Relaxed crystal structures

Y7In3N2 (Cmmm), relaxed in r2SCAN:
{"group": "Cmmm", "cell": {"a": 4.84, "b": 24.372, "c": 4.721}, "sites": [["Y", "2a", 0, 0, 0], ["Y", "4i", 0, 0.1992, 0], ["Y", "4i", 0, 0.398, 0], ["Y", "4j", 0, 0.0969, 0.5], ["In", "2c", 0.5, 0, 0.5], ["In", "4j", 0, 0.3065, 0.5], ["N", "4i", 0, 0.099, 0]]}

Y7In3N2 (I4/mmm), relaxed in r2SCAN:
{"group": "I4/mmm", "cell": {"a": 4.757, "c": 25.643}, "sites": [["Y", "2a", 0, 0, 0], ["Y", "8g", 0, 0.5, 0.0959], ["Y", "4e", 0, 0, 0.1968], ["In", "2b", 0, 0, 0.5], ["In", "4e", 0, 0, 0.3204], ["N", "4e", 0, 0, 0.0946]]}

Y4In2N (I4/mmm), relaxed in r2SCAN:
{"group": "I4/mmm", "cell": {"a": 4.724, "c": 15.941}, "sites": [["Y", "4c", 0, 0.5, 0], ["Y", "4e", 0, 0, 0.1636], ["In", "4e", 0, 0, 0.3623], ["N", "2a", 0, 0, 0]]}

Ba3InN (Amm2), relaxed in r2SCAN:
{"group": "Amm2", "cell": {"a": 5.136, "b": 8.416, "c": 8.3}, "sites": [["Ba", "2a", 0, 0, 0], ["Ba", "4e", 0.5, 0.2327, 0.2719], ["In", "2a", 0, 0, 0.5377], ["N", "2b", 0.5, 0, 0.0853]]}
